Relaxed structures: P-3m1 Nd2O3(0001) on Cmce P(010)

7 cells of Nd2O3(0001) on 6 of P(010), with [1-100] along [100]; the film is strained by +0.1% and −1.2% in the plane and +0.9% along its normal. The learned potential PET-MAD placed the film on the substrate, for up to three pairs of terminations. DFT then relaxed up to 6 Å on each side of the interface, with the rest of the substrate held and the rest of the film rigid, and the same atoms of each slab alone.

The interface (56 Nd, 84 O and 120 P atoms), relaxed in r2SCAN+rVV10:
260
Lattice="-6.5743 0 0 -3.2871 -13.451 0 0 0 64" pbc="T T F"
P -6.582 -13.015 7.436
P -3.295 -13.015 7.436
P -8.226 -11.558 7.443
P -4.939 -11.558 7.443
P -6.582 -8.531 7.436
P -3.295 -8.531 7.436
P -8.226 -7.075 7.443
P -4.939 -7.075 7.443
P -6.582 -4.047 7.436
P -3.295 -4.047 7.436
P -4.939 -2.591 7.443
P -1.651 -2.591 7.443
P -8.225 -10.777 9.533
P -4.938 -10.777 9.533
P -6.583 -9.314 9.528
P -3.296 -9.314 9.528
P -4.938 -6.293 9.533
P -1.651 -6.293 9.533
P -6.583 -4.83 9.528
P -3.296 -4.83 9.528
P -4.938 -1.81 9.533
P -1.651 -1.81 9.533
P -6.583 -0.346 9.528
P -3.296 -0.346 9.528
P -8.218 -13.064 12.748
P -4.931 -13.064 12.748
P -6.574 -11.596 12.748
P -3.287 -11.596 12.748
P -8.218 -8.58 12.748
P -4.931 -8.58 12.748
P -6.574 -7.112 12.748
P -3.287 -7.112 12.748
P -4.931 -4.097 12.748
P -1.644 -4.097 12.748
P -6.574 -2.629 12.748
P -3.287 -2.629 12.748
P -6.574 -10.822 14.859
P -3.287 -10.822 14.859
P -8.218 -9.354 14.859
P -4.931 -9.354 14.859
P -6.574 -6.339 14.859
P -3.287 -6.339 14.859
P -4.931 -4.871 14.859
P -1.644 -4.871 14.859
P -6.574 -1.855 14.859
P -3.287 -1.855 14.859
P -4.931 -0.387 14.859
P -1.644 -0.387 14.859
P -6.574 -13.064 18.078
P -3.287 -13.064 18.078
P -8.218 -11.596 18.078
P -4.931 -11.596 18.078
P -6.574 -8.58 18.078
P -3.287 -8.58 18.078
P -8.218 -7.112 18.078
P -4.931 -7.112 18.078
P -6.574 -4.097 18.078
P -3.287 -4.097 18.078
P -4.931 -2.629 18.078
P -1.644 -2.629 18.078
P -8.218 -10.822 20.189
P -4.931 -10.822 20.189
P -6.574 -9.354 20.189
P -3.287 -9.354 20.189
P -4.931 -6.339 20.189
P -1.644 -6.339 20.189
P -6.574 -4.871 20.189
P -3.287 -4.871 20.189
P -4.931 -1.855 20.189
P -1.644 -1.855 20.189
P -6.574 -0.387 20.189
P -3.287 -0.387 20.189
P -8.218 -13.064 23.407
P -4.931 -13.064 23.407
P -6.574 -11.596 23.407
P -3.287 -11.596 23.407
P -8.218 -8.58 23.407
P -4.931 -8.58 23.407
P -6.574 -7.112 23.407
P -3.287 -7.112 23.407
P -4.931 -4.097 23.407
P -1.644 -4.097 23.407
P -6.574 -2.629 23.407
P -3.287 -2.629 23.407
P -6.574 -10.822 25.518
P -3.287 -10.822 25.518
P -8.218 -9.354 25.518
P -4.931 -9.354 25.518
P -6.574 -6.339 25.518
P -3.287 -6.339 25.518
P -4.931 -4.871 25.518
P -1.644 -4.871 25.518
P -6.574 -1.855 25.518
P -3.287 -1.855 25.518
P -4.931 -0.387 25.518
P -1.644 -0.387 25.518
P -8.223 -11.702 28.702
P -6.577 -8.7 28.742
P -8.225 -7.226 28.662
P -6.572 -4.222 28.736
P -1.649 -2.753 28.691
P -6.581 -13.181 28.779
P -3.286 -13.189 28.76
P -4.933 -11.719 28.767
P -3.293 -8.703 28.78
P -4.934 -7.226 28.784
P -3.299 -4.215 28.79
P -4.936 -2.733 28.753
P -8.214 -10.988 30.824
P -1.629 -6.505 30.782
P -1.635 -1.991 30.804
P -4.94 -10.916 30.874
P -6.604 -9.471 30.859
P -3.263 -9.479 30.895
P -4.951 -6.442 30.897
P -6.608 -4.977 30.854
P -3.258 -5.019 30.901
P -4.945 -1.999 30.875
P -6.581 -0.502 30.874
P -3.285 -0.536 30.89
O -8.386 -10.615 33.728
O -1.808 -6.757 33.738
O -5.1 -4.868 33.738
O -5.104 -1.017 33.731
O -5.104 -12.54 33.818
O -5.1 -8.713 33.77
O -1.814 -2.913 33.786
Nd -9.466 -12.547 34.374
Nd -6.184 -10.616 34.411
Nd -2.894 -8.689 34.355
Nd -6.173 -6.787 34.391
Nd -2.896 -4.839 34.371
Nd -6.175 -2.948 34.38
Nd -2.904 -0.999 34.408
O -7.336 -12.543 35.893
O -4.003 -10.607 35.9
O -7.311 -8.696 35.884
O -4.018 -6.775 35.885
O -7.293 -4.853 35.89
O -4.04 -2.935 35.888
O -0.711 -1.009 35.905
Nd -5.127 -12.54 37.372
Nd -8.427 -10.616 37.371
Nd -5.125 -8.697 37.372
Nd -1.844 -6.774 37.368
Nd -5.132 -4.853 37.372
Nd -1.841 -2.932 37.37
Nd -5.141 -1.009 37.374
O -9.505 -12.537 38.034
O -6.214 -10.618 38.016
O -2.926 -8.691 38.032
O -6.214 -6.777 38.022
O -2.925 -4.852 38.022
O -6.217 -2.935 38.032
O -2.927 -1.01 38.017
O -5.139 -12.54 39.771
O -8.427 -10.618 39.771
O -5.139 -8.697 39.771
O -1.852 -6.775 39.771
O -5.139 -4.853 39.771
O -1.852 -2.932 39.771
O -5.139 -1.01 39.771
Nd -9.507 -12.539 40.425
Nd -6.22 -10.617 40.425
Nd -2.933 -8.696 40.425
Nd -6.22 -6.774 40.425
Nd -2.933 -4.853 40.425
Nd -6.22 -2.931 40.425
Nd -2.933 -1.01 40.425
O -7.324 -12.542 41.921
O -4.036 -10.62 41.921
O -7.324 -8.699 41.921
O -4.036 -6.777 41.921
O -7.324 -4.855 41.921
O -4.036 -2.934 41.921
O -0.749 -1.012 41.921
Nd -5.14 -12.538 43.417
Nd -8.427 -10.617 43.417
Nd -5.14 -8.695 43.417
Nd -1.853 -6.774 43.417
Nd -5.14 -4.852 43.417
Nd -1.853 -2.931 43.417
Nd -5.14 -1.009 43.417
O -9.509 -12.539 44.072
O -6.222 -10.618 44.072
O -2.935 -8.696 44.072
O -6.222 -6.775 44.072
O -2.935 -4.853 44.072
O -6.222 -2.931 44.072
O -2.935 -1.01 44.072
O -5.139 -12.54 45.811
O -8.427 -10.618 45.811
O -5.139 -8.697 45.811
O -1.852 -6.775 45.811
O -5.139 -4.853 45.811
O -1.852 -2.932 45.811
O -5.139 -1.01 45.811
Nd -9.507 -12.539 46.465
Nd -6.22 -10.617 46.465
Nd -2.933 -8.696 46.465
Nd -6.22 -6.774 46.465
Nd -2.933 -4.853 46.465
Nd -6.22 -2.931 46.465
Nd -2.933 -1.01 46.465
O -7.324 -12.542 47.961
O -4.036 -10.62 47.961
O -7.324 -8.699 47.961
O -4.036 -6.777 47.961
O -7.324 -4.855 47.961
O -4.036 -2.934 47.961
O -0.749 -1.012 47.961
Nd -5.14 -12.538 49.457
Nd -8.427 -10.617 49.457
Nd -5.14 -8.695 49.457
Nd -1.853 -6.774 49.457
Nd -5.14 -4.852 49.457
Nd -1.853 -2.931 49.457
Nd -5.14 -1.009 49.457
O -9.509 -12.539 50.111
O -6.222 -10.618 50.111
O -2.935 -8.696 50.111
O -6.222 -6.775 50.111
O -2.935 -4.853 50.111
O -6.222 -2.931 50.111
O -2.935 -1.01 50.111
O -5.143 -12.539 51.919
O -8.43 -10.617 51.919
O -5.143 -8.696 51.919
O -1.856 -6.774 51.919
O -5.143 -4.853 51.919
O -1.856 -2.931 51.919
O -5.143 -1.01 51.919
Nd -9.514 -12.54 52.625
Nd -6.227 -10.618 52.625
Nd -2.94 -8.697 52.625
Nd -6.227 -6.775 52.625
Nd -2.94 -4.854 52.625
Nd -6.227 -2.932 52.625
Nd -2.94 -1.011 52.625
O -7.332 -12.536 54.169
O -4.045 -10.615 54.169
O -7.332 -8.693 54.169
O -4.045 -6.772 54.169
O -7.332 -4.85 54.169
O -4.045 -2.929 54.169
O -0.758 -1.007 54.169
Nd -5.168 -12.539 55.745
Nd -8.455 -10.618 55.745
Nd -5.168 -8.696 55.745
Nd -1.881 -6.775 55.745
Nd -5.168 -4.853 55.745
Nd -1.881 -2.931 55.745
Nd -5.168 -1.01 55.745
O -9.538 -12.539 56.438
O -6.251 -10.618 56.438
O -2.964 -8.696 56.438
O -6.251 -6.775 56.438
O -2.964 -4.853 56.438
O -6.251 -2.932 56.438
O -2.964 -1.01 56.438

The strained slab of P-3m1 Nd2O3(0001) alone (56 Nd and 84 O atoms), relaxed in r2SCAN+rVV10:
140
Lattice="-6.5743 0 0 -3.2871 -13.451 0 0 0 36" pbc="T T F"
O -5.106 -12.543 6.754
O -8.393 -10.622 6.754
O -5.106 -8.7 6.754
O -1.819 -6.778 6.754
O -5.106 -4.857 6.754
O -1.819 -2.935 6.754
O -5.106 -1.014 6.754
Nd -9.475 -12.543 7.41
Nd -6.188 -10.621 7.41
Nd -2.901 -8.7 7.41
Nd -6.188 -6.778 7.41
Nd -2.901 -4.857 7.41
Nd -6.188 -2.935 7.41
Nd -2.901 -1.014 7.41
O -7.311 -12.543 8.929
O -4.024 -10.622 8.929
O -7.311 -8.7 8.929
O -4.024 -6.778 8.929
O -7.311 -4.857 8.929
O -4.024 -2.935 8.929
O -0.737 -1.014 8.929
Nd -5.138 -12.543 10.422
Nd -8.425 -10.622 10.422
Nd -5.138 -8.7 10.422
Nd -1.851 -6.779 10.422
Nd -5.138 -4.857 10.422
Nd -1.851 -2.936 10.422
Nd -5.138 -1.014 10.422
O -9.507 -12.543 11.081
O -6.22 -10.622 11.081
O -2.933 -8.7 11.081
O -6.22 -6.779 11.081
O -2.933 -4.857 11.081
O -6.22 -2.936 11.081
O -2.933 -1.014 11.081
O -5.145 -12.544 12.832
O -8.432 -10.622 12.832
O -5.145 -8.7 12.832
O -1.857 -6.779 12.832
O -5.145 -4.857 12.832
O -1.857 -2.936 12.832
O -5.145 -1.014 12.832
Nd -9.512 -12.543 13.486
Nd -6.225 -10.621 13.486
Nd -2.938 -8.7 13.486
Nd -6.225 -6.778 13.486
Nd -2.938 -4.857 13.486
Nd -6.225 -2.935 13.486
Nd -2.938 -1.014 13.486
O -7.329 -12.546 14.982
O -4.042 -10.624 14.982
O -7.329 -8.703 14.982
O -4.042 -6.781 14.982
O -7.329 -4.859 14.982
O -4.042 -2.938 14.982
O -0.754 -1.016 14.982
Nd -5.145 -12.542 16.478
Nd -8.432 -10.621 16.478
Nd -5.145 -8.699 16.478
Nd -1.858 -6.778 16.478
Nd -5.145 -4.856 16.478
Nd -1.858 -2.935 16.478
Nd -5.145 -1.013 16.478
O -9.514 -12.543 17.133
O -6.227 -10.622 17.133
O -2.94 -8.7 17.133
O -6.227 -6.779 17.133
O -2.94 -4.857 17.133
O -6.227 -2.935 17.133
O -2.94 -1.014 17.133
O -5.145 -12.544 18.872
O -8.432 -10.622 18.872
O -5.145 -8.7 18.872
O -1.857 -6.779 18.872
O -5.145 -4.857 18.872
O -1.857 -2.936 18.872
O -5.145 -1.014 18.872
Nd -9.512 -12.543 19.526
Nd -6.225 -10.621 19.526
Nd -2.938 -8.7 19.526
Nd -6.225 -6.778 19.526
Nd -2.938 -4.857 19.526
Nd -6.225 -2.935 19.526
Nd -2.938 -1.014 19.526
O -7.329 -12.546 21.022
O -4.042 -10.624 21.022
O -7.329 -8.703 21.022
O -4.042 -6.781 21.022
O -7.329 -4.859 21.022
O -4.042 -2.938 21.022
O -0.754 -1.016 21.022
Nd -5.145 -12.542 22.518
Nd -8.432 -10.621 22.518
Nd -5.145 -8.699 22.518
Nd -1.858 -6.778 22.518
Nd -5.145 -4.856 22.518
Nd -1.858 -2.935 22.518
Nd -5.145 -1.013 22.518
O -9.514 -12.543 23.172
O -6.227 -10.622 23.172
O -2.94 -8.7 23.172
O -6.227 -6.779 23.172
O -2.94 -4.857 23.172
O -6.227 -2.935 23.172
O -2.94 -1.014 23.172
O -5.148 -12.543 24.98
O -8.436 -10.621 24.98
O -5.148 -8.7 24.98
O -1.861 -6.778 24.98
O -5.148 -4.857 24.98
O -1.861 -2.935 24.98
O -5.148 -1.014 24.98
Nd -9.52 -12.544 25.686
Nd -6.232 -10.622 25.686
Nd -2.945 -8.701 25.686
Nd -6.232 -6.779 25.686
Nd -2.945 -4.858 25.686
Nd -6.232 -2.936 25.686
Nd -2.945 -1.015 25.686
O -7.337 -12.54 27.23
O -4.05 -10.619 27.23
O -7.337 -8.697 27.23
O -4.05 -6.776 27.23
O -7.337 -4.854 27.23
O -4.05 -2.933 27.23
O -0.763 -1.011 27.23
Nd -5.173 -12.543 28.806
Nd -8.46 -10.622 28.806
Nd -5.173 -8.7 28.806
Nd -1.886 -6.779 28.806
Nd -5.173 -4.857 28.806
Nd -1.886 -2.935 28.806
Nd -5.173 -1.014 28.806
O -9.543 -12.543 29.499
O -6.256 -10.622 29.499
O -2.969 -8.7 29.499
O -6.256 -6.779 29.499
O -2.969 -4.857 29.499
O -6.256 -2.936 29.499
O -2.969 -1.014 29.499
